Relaxed point defects in Si30C28BN (P3)

Each is one defect in a periodic cell, named by the atoms that it adds and removes. Nearby atoms may have rearranged, and its site needn't be the most stable one. Unless it was free, the lattice is the bulk crystal's, which may come from another functional.

Si in place of one N atom (B3C84N2Si91, charge +2, atomic moments summing to 0.6 μB), loosely relaxed in r2SCAN:
180
Lattice="8.0059 4.6222 0 0 9.2444 0 0 0 25.2156" pbc="T T T"
Si 2.753 1.609 1.793
B 5.245 3.102 1.832
B 2.705 7.736 1.837
C 7.931 4.605 1.875
C 2.666 4.711 1.873
N 5.328 6.169 1.913
B 7.996 7.676 1.851
C 5.404 9.199 1.883
N 7.991 10.798 1.902
Si 4.409 4.683 2.579
Si 7.086 6.148 2.575
Si 1.74 6.194 2.568
Si 4.495 7.71 2.578
Si 7.139 9.221 2.556
Si 7.092 12.287 2.576
Si 1.673 3.321 2.694
Si 1.603 9.047 2.705
Si 4.736 10.681 2.732
C 1.753 6.172 4.448
C 7.113 9.27 4.448
C 1.776 3.125 4.527
C 4.429 4.657 4.463
C 7.091 6.155 4.463
C 4.471 7.705 4.466
C 1.74 9.247 4.518
C 4.478 10.764 4.537
C 7.121 12.321 4.45
Si 2.661 1.554 5.113
Si 5.332 3.105 5.113
Si 7.97 4.627 5.136
Si 2.664 4.651 5.137
Si 5.33 6.167 5.129
Si 2.674 7.699 5.108
Si 7.985 7.708 5.109
Si 7.997 10.786 5.12
Si 5.354 9.225 5.15
C 2.661 1.543 6.976
C 5.331 3.092 6.976
C 2.662 4.638 6.992
C 7.986 4.623 6.99
C 5.329 6.166 6.991
C 2.665 7.702 6.974
C 7.989 7.705 6.975
C 5.34 9.235 7
C 7.997 10.788 6.979
Si 0.877 1.541 7.614
Si 3.549 3.085 7.614
Si 0.878 4.62 7.615
Si 6.213 4.624 7.63
Si 3.552 6.166 7.629
Si 0.881 7.703 7.614
Si 6.22 7.696 7.633
Si 3.552 9.242 7.615
Si 6.218 10.786 7.617
C 0.878 1.537 9.481
C 3.548 3.079 9.481
C 0.877 4.619 9.482
C 6.215 4.619 9.491
C 3.548 6.162 9.491
C 0.88 7.699 9.481
C 6.218 7.697 9.494
C 3.548 9.24 9.482
C 6.217 10.783 9.482
Si 1.767 3.075 10.118
Si 4.436 4.616 10.124
Si 1.767 6.157 10.12
Si 7.106 6.155 10.126
Si 4.437 7.698 10.125
Si 1.768 9.237 10.118
Si 7.105 9.238 10.121
Si 4.436 10.779 10.118
Si 7.105 12.319 10.121
C 1.766 3.072 11.996
C 4.435 4.613 12
C 1.766 6.154 11.997
C 7.105 6.153 12.001
C 4.435 7.695 12.001
C 1.767 9.235 11.996
C 7.104 9.236 11.998
C 4.435 10.776 11.996
C 7.105 12.316 11.998
Si 0.879 1.535 12.62
Si 3.546 3.076 12.619
Si 0.878 4.617 12.619
Si 6.216 4.616 12.62
Si 3.546 6.158 12.62
Si 0.878 7.698 12.619
Si 6.216 7.699 12.62
Si 3.547 9.24 12.62
Si 6.216 10.78 12.618
C 0.88 1.539 14.496
C 3.548 3.08 14.496
C 0.879 4.62 14.495
C 6.217 4.62 14.497
C 3.548 6.161 14.497
C 0.88 7.702 14.495
C 6.217 7.702 14.497
C 3.548 9.243 14.497
C 6.217 10.784 14.495
Si 2.66 1.543 15.119
Si 5.328 3.082 15.118
Si 2.659 4.623 15.118
Si 7.998 4.624 15.118
Si 5.328 6.165 15.119
Si 2.659 7.706 15.119
Si 7.998 7.706 15.119
Si 5.328 9.247 15.119
Si 7.997 10.787 15.117
C 2.661 1.546 17.008
C 5.33 3.086 17.007
C 2.66 4.628 17.007
C 7.999 4.628 17.007
C 5.33 6.169 17.008
C 2.66 7.71 17.008
C 7.999 7.71 17.008
C 5.33 9.251 17.007
C 7.999 10.791 17.006
Si 0.881 1.542 17.616
Si 3.549 3.084 17.614
Si 0.88 4.626 17.617
Si 6.219 4.623 17.613
Si 3.548 6.165 17.613
Si 0.879 7.705 17.616
Si 6.219 7.707 17.613
Si 3.55 9.247 17.616
Si 6.22 10.787 17.616
C 0.88 1.539 19.506
C 3.548 3.083 19.505
C 0.879 4.626 19.509
C 6.22 4.621 19.5
C 3.547 6.163 19.499
C 0.878 7.701 19.508
C 6.218 7.705 19.5
C 3.551 9.244 19.507
C 6.222 10.784 19.507
Si 1.764 3.082 20.11
Si 4.442 4.625 20.103
Si 1.771 6.161 20.122
Si 7.1 6.161 20.107
Si 4.441 7.694 20.106
Si 1.768 9.235 20.111
Si 7.106 9.238 20.122
Si 4.443 10.784 20.11
Si 7.104 12.323 20.121
C 1.759 3.078 22.01
C 4.445 4.627 21.996
C 1.773 6.159 22.032
C 7.093 6.158 22.002
C 4.444 7.683 21.999
C 1.769 9.229 22.013
C 7.105 9.231 22.032
C 4.443 10.784 22.01
C 7.1 12.321 22.032
Si 0.859 1.53 22.577
Si 3.55 3.104 22.566
Si 0.881 4.625 22.631
Si 6.214 4.631 22.621
Si 3.56 6.156 22.621
Si 0.872 7.698 22.628
Si 6.209 7.693 22.628
Si 3.569 9.225 22.573
Si 6.222 10.775 22.628
C 3.545 3.125 24.44
C 3.586 9.222 24.449
C 0.85 1.524 24.458
C 0.883 4.637 24.548
C 6.216 4.638 24.545
C 3.566 6.155 24.543
C 0.863 7.699 24.547
C 6.205 7.693 24.548
C 6.229 10.771 24.548
Si 2.665 1.541 24.857
Si 0 3.077 25.127
Si 5.315 3.081 25.093
Si 2.659 4.633 25.15
Si 7.995 4.626 25.147
Si 5.329 6.165 25.149
Si 2.663 7.716 25.104
Si 7.997 10.786 25.14
Si 5.335 9.242 25.16

B in place of one Si atom (B4C84N3Si89, charge +1), loosely relaxed in r2SCAN:
180
Lattice="8.0059 4.6222 0 0 9.2444 0 0 0 25.2156" pbc="T T T"
N 2.671 1.549 1.885
B 5.335 3.088 1.877
C 2.68 4.632 1.878
N 5.333 6.166 1.884
B 2.666 7.71 1.88
C 0.003 9.24 1.879
C 5.329 9.257 1.878
N 7.997 10.795 1.883
B 8.004 7.71 1.988
Si 1.861 3.094 2.517
Si 4.436 4.643 2.536
Si 7.08 6.099 2.518
Si 1.778 6.151 2.537
Si 4.463 7.724 2.537
Si 1.765 9.264 2.539
Si 7.071 9.324 2.517
Si 4.445 10.778 2.537
Si 7.131 12.343 2.535
C 1.798 3.084 4.412
C 4.443 4.663 4.424
C 1.759 6.156 4.424
C 7.101 6.163 4.413
C 4.476 7.706 4.423
C 1.775 9.284 4.425
C 7.116 9.275 4.412
C 4.427 10.779 4.424
C 7.145 12.327 4.423
Si -0.001 3.089 5.026
Si 5.337 3.09 5.027
Si 2.669 7.711 5.024
Si 0.005 0.004 5.058
Si 2.669 1.544 5.075
Si 2.669 4.636 5.057
Si 0.004 6.174 5.074
Si 5.332 6.174 5.075
Si 5.332 9.25 5.058
C 2.666 1.549 6.947
C 5.336 3.087 6.921
C 2.666 4.625 6.937
C 8.004 4.63 6.938
C 5.34 6.169 6.947
C 2.668 7.709 6.919
C 8.005 7.709 6.917
C 5.339 9.25 6.938
C 8.004 10.788 6.946
Si 0.885 1.546 7.569
Si 3.559 3.085 7.569
Si 0.887 4.621 7.568
Si 6.224 4.621 7.568
Si 3.554 6.167 7.566
Si 0.89 7.707 7.566
Si 6.228 7.708 7.569
Si 3.556 9.244 7.567
Si 6.223 10.789 7.568
C 0.885 1.541 9.452
C 3.556 3.081 9.453
C 0.886 4.619 9.452
C 6.224 4.62 9.452
C 3.554 6.163 9.451
C 0.887 7.704 9.451
C 6.225 7.704 9.452
C 3.555 9.243 9.451
C 6.222 10.786 9.453
Si 1.775 3.078 10.087
Si 4.444 4.619 10.087
Si 1.774 6.159 10.086
Si 7.112 6.159 10.087
Si 4.444 7.7 10.086
Si 1.774 9.242 10.087
Si 7.112 9.242 10.087
Si 4.443 10.782 10.087
Si 7.112 12.323 10.087
C 1.773 3.075 11.981
C 4.442 4.617 11.981
C 1.773 6.157 11.98
C 7.111 6.157 11.981
C 4.442 7.698 11.98
C 1.773 9.238 11.98
C 7.111 9.238 11.981
C 4.442 10.779 11.981
C 7.111 12.32 11.981
Si 0.885 1.538 12.606
Si 3.553 3.079 12.605
Si 0.885 4.62 12.605
Si 6.222 4.62 12.605
Si 3.554 6.16 12.605
Si 0.885 7.701 12.606
Si 6.222 7.701 12.605
Si 3.553 9.242 12.606
Si 6.222 10.783 12.605
C 0.886 1.542 14.497
C 3.554 3.083 14.496
C 0.886 4.623 14.496
C 6.223 4.623 14.496
C 3.554 6.165 14.496
C 0.887 7.705 14.497
C 6.223 7.705 14.496
C 3.554 9.245 14.496
C 6.223 10.786 14.496
Si 2.666 1.545 15.125
Si 5.335 3.086 15.124
Si 2.666 4.627 15.125
Si 8.003 4.626 15.125
Si 5.334 6.167 15.125
Si 2.666 7.708 15.126
Si 8.003 7.708 15.125
Si 5.334 9.249 15.125
Si 8.003 10.79 15.124
C -0.001 0.008 17.026
C 2.667 1.548 17.025
C 5.336 3.09 17.024
C 2.668 4.631 17.026
C 5.335 6.172 17.026
C 2.668 7.713 17.028
C 8.005 7.712 17.025
C 5.335 9.253 17.025
C 8.005 10.794 17.025
Si 0.888 1.545 17.641
Si 3.556 3.086 17.641
Si 0.887 4.628 17.641
Si 6.224 4.627 17.641
Si 3.556 6.169 17.646
Si 0.888 7.708 17.646
Si 6.223 7.709 17.641
Si 3.556 9.25 17.645
Si 6.225 10.79 17.641
C 0.887 1.543 19.539
C 3.555 3.084 19.536
C 0.886 4.625 19.539
C 6.224 4.625 19.537
C 3.555 6.167 19.548
C 0.888 7.706 19.548
C 6.223 7.707 19.539
C 3.555 9.247 19.547
C 6.224 10.788 19.536
Si 1.775 3.081 20.156
Si 4.444 4.62 20.163
Si 1.774 6.16 20.17
Si 7.113 6.163 20.156
Si 4.447 7.705 20.17
Si 1.773 9.246 20.17
Si 7.112 9.244 20.156
Si 4.445 10.786 20.162
Si 7.111 12.326 20.163
C 1.77 3.078 22.062
C 4.444 4.614 22.062
C 1.774 6.154 22.088
C 7.113 6.163 22.063
C 4.447 7.703 22.089
C 1.771 9.243 22.09
C 7.113 9.237 22.063
C 4.446 10.784 22.061
C 7.107 12.323 22.062
Si 0.879 1.554 22.678
Si 3.551 3.078 22.676
Si 0.879 4.611 22.679
Si 6.223 4.626 22.678
Si 3.564 6.153 22.692
Si 0.872 7.699 22.691
Si 6.237 7.702 22.679
Si 3.558 9.257 22.692
Si 6.227 10.783 22.677
C 0.823 1.656 24.646
C 3.545 3.078 24.566
C 0.82 4.516 24.644
C 6.225 4.637 24.568
C 3.573 6.15 24.579
C 0.868 7.698 24.578
C 6.354 7.699 24.646
C 3.555 9.268 24.58
C 6.233 10.778 24.567
B 8.005 7.714 24.816
Si 2.653 1.573 25.189
Si 5.337 3.085 25.177
Si 2.658 4.6 25.206
Si 7.986 4.648 25.206
Si 5.366 6.166 25.19
Si 2.668 7.707 25.183
Si 5.359 9.252 25.204
Si 7.987 10.767 25.188

B in place of one Si atom (B4C84N3Si89, charge -1), loosely relaxed in r2SCAN:
180
Lattice="8.0059 4.6222 0 0 9.2444 0 0 0 25.2156" pbc="T T T"
Si 0.002 0.002 0.012
Si 2.667 1.541 -0.002
Si 2.666 4.62 0.013
Si 5.333 9.249 0.013
N 2.664 1.55 1.882
B 0.005 3.086 1.899
C 2.672 4.619 1.9
N 5.333 6.174 1.891
B 2.657 7.713 1.899
C 0.012 9.248 1.9
C 5.337 9.253 1.901
N 8 10.795 1.887
B 5.33 12.32 1.899
Si 4.436 4.642 2.549
Si 1.776 6.143 2.548
Si 7.115 6.147 2.548
Si 7.102 9.265 2.55
Si 7.132 12.347 2.549
Si 1.809 3.078 2.587
Si 4.46 7.726 2.55
Si 1.779 9.288 2.587
Si 4.417 10.769 2.587
C 4.444 4.665 4.435
C 1.76 6.153 4.434
C 7.094 6.157 4.435
C 4.478 7.705 4.436
C 7.106 9.284 4.436
C 7.147 12.33 4.436
C 1.87 2.984 4.476
C 1.827 9.381 4.476
C 4.311 10.783 4.475
Si 0.035 3.073 5.018
Si 5.305 3.069 5.018
Si 2.665 7.749 5.019
Si 0.034 0.024 5.056
B 2.661 1.547 5.08
Si 2.668 4.591 5.056
Si 5.337 6.172 5.075
Si 5.303 9.278 5.055
Si 8.005 10.792 5.071
C 2.665 1.546 6.83
C 5.337 3.087 6.924
C 2.667 4.627 6.945
C 8.004 4.626 6.945
C 2.666 7.707 6.925
C 8.004 7.71 6.924
C 5.336 9.249 6.944
C 5.335 6.168 6.956
C 8.003 10.79 6.955
Si 0.914 1.543 7.517
Si 3.543 3.057 7.516
Si 3.538 9.27 7.516
Si 0.887 4.618 7.555
Si 6.225 4.619 7.552
Si 3.549 6.166 7.552
Si 0.89 7.707 7.555
Si 6.228 7.709 7.551
Si 6.218 10.788 7.555
C 0.891 1.539 9.435
C 3.552 3.073 9.435
C 3.549 9.247 9.434
C 0.884 4.618 9.454
C 6.222 4.617 9.45
C 3.551 6.162 9.451
C 0.886 7.701 9.454
C 6.224 7.703 9.45
C 6.221 10.784 9.454
Si 1.776 3.073 10.066
Si 4.439 4.612 10.063
Si 1.773 6.157 10.074
Si 7.116 6.158 10.063
Si 4.439 7.703 10.063
Si 1.775 9.242 10.066
Si 7.11 9.239 10.074
Si 4.438 10.779 10.066
Si 7.111 12.321 10.074
C 1.773 3.072 11.974
C 4.44 4.612 11.971
C 1.772 6.154 11.977
C 7.111 6.154 11.971
C 4.44 7.696 11.972
C 1.772 9.236 11.974
C 7.109 9.236 11.978
C 4.44 10.776 11.974
C 7.109 12.317 11.977
Si 0.884 1.536 12.592
Si 3.552 3.076 12.592
Si 0.884 4.617 12.594
Si 6.221 4.618 12.592
Si 3.553 6.158 12.592
Si 0.884 7.7 12.594
Si 6.221 7.698 12.591
Si 3.552 9.24 12.592
Si 6.22 10.78 12.594
C 0.885 1.539 14.489
C 3.553 3.079 14.489
C 0.885 4.62 14.491
C 6.222 4.621 14.489
C 3.554 6.161 14.489
C 0.885 7.702 14.49
C 6.222 7.701 14.489
C 3.553 9.242 14.49
C 6.222 10.783 14.491
Si 2.665 1.542 15.119
Si 5.333 3.083 15.119
Si 2.665 4.624 15.119
Si 8.002 4.624 15.119
Si 5.334 6.164 15.119
Si 2.665 7.705 15.119
Si 8.002 7.705 15.119
Si 5.333 9.245 15.119
Si 8.002 10.787 15.119
C 2.667 1.546 17.017
C 5.335 3.087 17.018
C 2.666 4.627 17.018
C 8.003 4.627 17.018
C 5.335 6.168 17.018
C 2.667 7.709 17.018
C 8.004 7.709 17.019
C 5.335 9.25 17.018
C 8.004 10.79 17.017
Si 0.887 1.542 17.643
Si 3.555 3.083 17.643
Si 0.886 4.624 17.643
Si 6.223 4.624 17.644
Si 3.556 6.164 17.643
Si 0.886 7.705 17.643
Si 6.223 7.705 17.643
Si 3.555 9.246 17.644
Si 6.224 10.786 17.643
C 0.887 1.538 19.532
C 3.553 3.08 19.532
C 0.886 4.622 19.533
C 6.223 4.623 19.534
C 3.556 6.161 19.532
C 0.884 7.702 19.532
C 6.222 7.702 19.532
C 3.555 9.245 19.533
C 6.224 10.783 19.532
Si 1.772 3.078 20.169
Si 4.443 4.615 20.17
Si 1.777 6.16 20.169
Si 7.114 6.16 20.17
Si 4.441 7.7 20.17
Si 1.774 9.237 20.169
Si 7.112 9.237 20.169
Si 4.445 10.782 20.169
Si 7.109 12.322 20.169
C 1.768 3.074 22.062
C 4.442 4.608 22.063
C 1.777 6.158 22.062
C 7.115 6.158 22.063
C 4.437 7.697 22.063
C 1.774 9.231 22.061
C 7.111 9.23 22.062
C 4.446 10.78 22.062
C 7.106 12.319 22.062
Si 0.892 1.53 22.695
Si 3.545 3.073 22.695
Si 0.886 4.626 22.694
Si 6.224 4.626 22.697
Si 3.56 6.152 22.696
Si 0.876 7.696 22.693
Si 6.214 7.696 22.696
Si 3.555 9.248 22.695
Si 6.229 10.774 22.694
C 0.902 1.526 24.577
C 3.536 3.073 24.577
C 0.89 4.637 24.577
C 6.228 4.636 24.582
C 3.568 6.148 24.581
C 0.867 7.696 24.577
C 6.205 7.698 24.582
C 3.558 9.26 24.578
C 6.237 10.77 24.577
Si 0 3.082 25.203
Si 5.332 3.08 25.203
Si 5.335 6.164 25.209
Si 2.663 7.707 25.203
Si 8.003 10.786 25.207

B in place of one C atom (B4C83N3Si90, charge +1), loosely relaxed in r2SCAN:
180
Lattice="8.0059 4.6222 0 0 9.2444 0 0 0 25.2156" pbc="T T T"
N 2.671 1.546 1.87
B 0.001 3.086 1.867
B 5.335 3.085 1.874
C 2.678 4.629 1.866
N 0 6.176 1.87
N 5.335 6.176 1.874
B 2.667 7.704 1.872
C 0.012 9.247 1.869
C 5.339 9.248 1.867
Si 1.817 3.093 2.497
Si 4.44 4.649 2.515
Si 1.775 6.144 2.514
Si 7.11 6.141 2.503
Si 4.466 7.723 2.519
Si 1.773 9.267 2.517
Si 7.097 9.28 2.497
Si 4.445 10.767 2.519
Si 7.139 12.345 2.517
C 1.834 3.075 4.378
C 4.445 4.663 4.418
C 7.091 6.14 4.393
C 1.759 6.154 4.418
C 4.479 7.705 4.421
C 1.777 9.282 4.419
C 7.102 9.299 4.381
C 4.431 10.777 4.42
C 7.148 12.327 4.418
Si 0.013 3.106 4.936
Si 0.006 0.012 5.044
Si 5.338 3.09 5.009
Si 2.668 4.627 5.029
Si 0 6.167 5.05
Si 2.67 7.709 5.006
Si 5.34 9.251 5.047
Si 2.672 1.545 5.065
Si 5.343 6.177 5.057
C 5.333 3.083 6.919
C 2.659 4.594 6.929
C 5.326 6.145 6.942
B 7.971 7.628 6.871
C 2.661 7.693 6.919
C 5.306 9.257 6.942
C 2.692 10.762 6.95
C 7.984 10.775 6.942
C 7.999 13.84 6.934
Si 0.939 1.508 7.606
Si 3.564 3.063 7.576
Si 6.227 4.614 7.576
Si 0.904 4.677 7.622
Si 3.546 6.175 7.584
Si 0.898 7.701 7.58
Si 6.174 7.75 7.617
Si 3.553 9.237 7.576
Si 6.204 10.787 7.576
C 0.891 1.506 9.488
C 3.551 3.064 9.461
C 0.874 4.599 9.48
C 6.219 4.608 9.46
C 3.542 6.144 9.462
C 0.881 7.681 9.462
C 6.197 7.691 9.491
C 3.545 9.222 9.465
C 6.212 10.773 9.462
Si 1.775 3.052 10.109
Si 4.44 4.601 10.1
Si 7.108 6.146 10.101
Si 1.771 6.152 10.115
Si 4.427 7.688 10.121
Si 1.773 9.221 10.118
Si 7.091 9.231 10.114
Si 4.434 10.765 10.104
Si 7.102 12.31 10.101
C 1.769 3.058 11.995
C 4.436 4.6 11.989
C 1.766 6.14 11.996
C 7.104 6.141 11.992
C 4.429 7.679 12.001
C 1.769 9.215 12
C 7.102 9.224 11.997
C 4.434 10.761 11.992
C 7.104 12.304 11.99
Si 0.878 1.52 12.621
Si 3.548 3.063 12.621
Si 0.878 4.601 12.623
Si 6.216 4.605 12.62
Si 3.548 6.141 12.626
Si 0.876 7.684 12.626
Si 6.215 7.683 12.622
Si 3.546 9.224 12.628
Si 6.214 10.768 12.622
C 0.88 1.526 14.503
C 3.55 3.067 14.502
C 0.88 4.606 14.503
C 6.218 4.607 14.502
C 3.548 6.146 14.505
C 0.879 7.687 14.505
C 6.218 7.689 14.503
C 3.549 9.23 14.506
C 6.217 10.771 14.503
Si 2.661 4.609 15.137
Si 5.33 6.151 15.136
Si 2.661 7.692 15.137
Si 7.998 7.691 15.137
Si 5.33 9.233 15.137
Si 2.661 10.774 15.136
Si 7.997 10.773 15.137
Si 5.33 12.315 15.136
Si 7.998 13.855 15.136
C 2.664 4.617 17.026
C 5.333 6.158 17.025
C 2.664 7.698 17.026
C 8.002 7.699 17.026
C 5.333 9.24 17.025
C 2.664 10.781 17.025
C 8.001 10.779 17.025
C 5.333 12.321 17.026
C 8.001 13.862 17.025
Si 0.885 1.532 17.647
Si 3.552 3.073 17.647
Si 0.884 4.614 17.648
Si 6.221 4.614 17.648
Si 3.553 6.154 17.647
Si 0.883 7.695 17.647
Si 6.221 7.695 17.647
Si 3.553 9.237 17.647
Si 6.222 10.776 17.647
C 0.887 1.532 19.532
C 3.553 3.073 19.532
C 0.886 4.616 19.534
C 6.223 4.616 19.533
C 3.555 6.155 19.532
C 0.884 7.696 19.531
C 6.222 7.696 19.532
C 3.554 9.238 19.532
C 6.224 10.777 19.532
Si 1.773 3.072 20.158
Si 4.443 4.609 20.158
Si 1.776 6.155 20.158
Si 7.114 6.154 20.158
Si 4.441 7.694 20.158
Si 1.774 9.232 20.157
Si 7.111 9.232 20.158
Si 4.445 10.776 20.158
Si 7.11 12.316 20.159
C 1.771 3.073 22.053
C 4.445 4.607 22.053
C 1.78 6.156 22.052
C 7.117 6.156 22.053
C 4.44 7.695 22.052
C 1.776 9.229 22.051
C 7.113 9.229 22.053
C 4.448 10.778 22.053
C 7.108 12.317 22.053
Si 0.894 1.529 22.666
Si 3.549 3.072 22.667
Si 0.89 4.625 22.666
Si 6.226 4.624 22.668
Si 3.563 6.153 22.666
Si 0.88 7.695 22.666
Si 6.218 7.695 22.666
Si 3.557 9.246 22.666
Si 6.231 10.774 22.668
C 0.905 1.528 24.56
C 3.541 3.076 24.562
C 0.895 4.64 24.558
C 6.232 4.638 24.562
C 3.572 6.152 24.558
C 0.873 7.699 24.559
C 6.21 7.699 24.561
C 3.562 9.258 24.557
C 6.24 10.773 24.562
Si 0.004 0.004 25.187
Si 0.004 3.088 25.158
Si 5.339 3.085 25.165
Si 2.673 4.628 25.186
Si 0.003 6.167 25.166
Si 5.338 6.166 25.166
Si 2.669 7.707 25.165
Si 5.336 9.248 25.187
Si 2.672 10.784 25.166

B in place of one C atom (B4C83N3Si90, charge +3), loosely relaxed in r2SCAN:
180
Lattice="8.0059 4.6222 0 0 9.2444 0 0 0 25.2156" pbc="T T T"
C 0.023 0.025 1.895
N 2.686 1.557 1.874
B 5.346 3.107 1.877
C 2.713 4.667 1.862
N 0.005 6.222 1.875
N 5.354 6.204 1.894
B 2.677 7.729 1.874
C 5.33 9.271 1.86
B 0.03 3.152 2.014
Si 7.098 6.156 2.211
Si 1.948 3.112 2.474
Si 4.466 4.663 2.541
Si 1.792 6.174 2.525
Si 4.465 7.754 2.544
Si 1.795 9.282 2.547
Si 7.054 9.415 2.475
Si 4.459 10.793 2.532
Si 7.13 12.376 2.548
Si 0.043 3.15 4.187
C 1.893 3.1 4.358
C 4.491 4.696 4.435
C 1.772 6.164 4.426
C 4.495 7.716 4.442
C 1.788 9.292 4.443
C 7.095 9.358 4.359
C 4.441 10.793 4.424
C 7.163 12.374 4.442
Si 5.35 3.099 5.038
Si 2.693 4.651 5.043
C 7.229 6.346 5.005
Si 2.68 7.712 5.038
Si 0.018 6.191 5.064
Si 0.053 9.25 5.146
Si 5.338 9.264 5.062
Si 2.685 10.793 5.08
Si 5.331 6.208 5.155
B 7.612 7.022 6.497
C 2.645 4.561 6.93
C 2.657 7.673 6.939
C 5.299 9.248 6.937
C 7.972 10.73 6.942
C 2.685 10.752 6.947
C 5.322 12.296 6.931
C 5.257 6.085 7.009
C 7.99 13.738 7.003
Si 0.945 1.406 7.588
Si 3.558 3.033 7.597
Si 6.199 4.555 7.622
Si 3.512 6.146 7.637
Si 0.903 7.646 7.636
Si 6.092 7.704 7.591
Si 3.544 9.217 7.59
Si 6.19 10.76 7.597
Si 0.974 4.762 7.662
C 0.877 1.509 9.453
C 3.548 3.05 9.464
C 0.864 4.569 9.467
C 6.211 4.585 9.48
C 3.528 6.127 9.49
C 0.881 7.655 9.489
C 6.213 7.679 9.453
C 3.543 9.21 9.461
C 6.21 10.757 9.463
Si 1.776 3.029 10.114
Si 4.433 4.584 10.124
Si 1.77 6.139 10.15
Si 7.101 6.129 10.101
Si 4.426 7.674 10.121
Si 1.77 9.206 10.12
Si 7.081 9.215 10.116
Si 4.431 10.75 10.115
Si 7.098 12.289 10.125
C 1.766 3.048 11.988
C 4.433 4.589 11.997
C 1.76 6.123 12.009
C 7.102 6.132 11.982
C 4.433 7.67 11.993
C 1.764 9.211 11.993
C 7.101 9.213 11.989
C 4.432 10.752 11.991
C 7.102 12.292 11.997
Si 0.874 1.513 12.624
Si 3.547 3.053 12.628
Si 0.873 4.587 12.632
Si 6.215 4.596 12.625
Si 3.548 6.132 12.632
Si 0.873 7.677 12.633
Si 6.216 7.675 12.624
Si 3.545 9.217 12.628
Si 6.212 10.758 12.628
C 0.879 1.522 14.5
C 3.547 3.062 14.503
C 0.878 4.601 14.505
C 6.218 4.605 14.502
C 3.548 6.144 14.505
C 0.88 7.684 14.505
C 6.217 7.685 14.5
C 3.548 9.226 14.503
C 6.217 10.765 14.503
Si 2.66 4.607 15.136
Si 5.33 6.149 15.135
Si 2.661 7.69 15.136
Si 7.996 7.688 15.136
Si 5.329 9.229 15.135
Si 2.659 10.771 15.135
Si 7.997 10.77 15.136
Si 5.329 12.312 15.133
Si 7.998 13.853 15.135
C 2.664 1.537 17.025
C 5.332 3.078 17.024
C 2.663 4.619 17.026
C 8.001 4.619 17.025
C 5.332 6.16 17.025
C 2.664 7.7 17.026
C 8.001 7.7 17.026
C 5.332 9.241 17.025
C 8.002 10.782 17.026
Si 0.885 1.534 17.64
Si 3.552 3.075 17.64
Si 0.884 4.616 17.641
Si 6.221 4.616 17.639
Si 3.552 6.157 17.641
Si 0.884 7.698 17.641
Si 6.221 7.698 17.639
Si 3.552 9.239 17.641
Si 6.221 10.779 17.639
C 0.887 1.539 19.534
C 3.552 3.079 19.534
C 0.885 4.621 19.536
C 6.223 4.622 19.533
C 3.554 6.161 19.537
C 0.884 7.701 19.536
C 6.222 7.702 19.533
C 3.554 9.245 19.536
C 6.224 10.782 19.533
Si 1.772 3.078 20.149
Si 4.443 4.615 20.145
Si 1.773 6.159 20.149
Si 7.114 6.161 20.145
Si 4.443 7.701 20.146
Si 1.773 9.24 20.147
Si 7.112 9.238 20.147
Si 4.445 10.783 20.147
Si 7.109 12.323 20.146
C 1.771 3.083 22.061
C 4.444 4.616 22.052
C 1.774 6.162 22.065
C 7.117 6.166 22.056
C 4.443 7.705 22.057
C 1.774 9.242 22.059
C 7.114 9.24 22.058
C 4.448 10.788 22.053
C 7.109 12.326 22.053
Si 6.225 4.631 22.642
Si 3.561 6.162 22.643
Si 0.878 7.707 22.649
Si 6.223 7.707 22.647
Si 3.558 9.257 22.649
Si 0.892 1.544 22.652
Si 3.552 3.082 22.653
Si 0.885 4.628 22.661
Si 6.229 10.785 22.653
C 3.563 6.169 24.549
C 0.903 1.549 24.59
C 3.544 3.089 24.563
C 0.892 4.646 24.602
C 6.232 4.648 24.558
C 0.878 7.712 24.562
C 6.218 7.714 24.583
C 3.562 9.269 24.552
C 6.24 10.787 24.563
Si 5.322 6.176 25.094
Si 2.687 10.794 25.147
Si 0.005 0.007 25.15
Si 0.001 3.097 25.156
Si 5.338 3.095 25.162
Si 2.689 4.643 25.178
Si 2.673 7.725 25.161
Si 5.327 9.271 25.173
Si 8.004 10.816 25.155
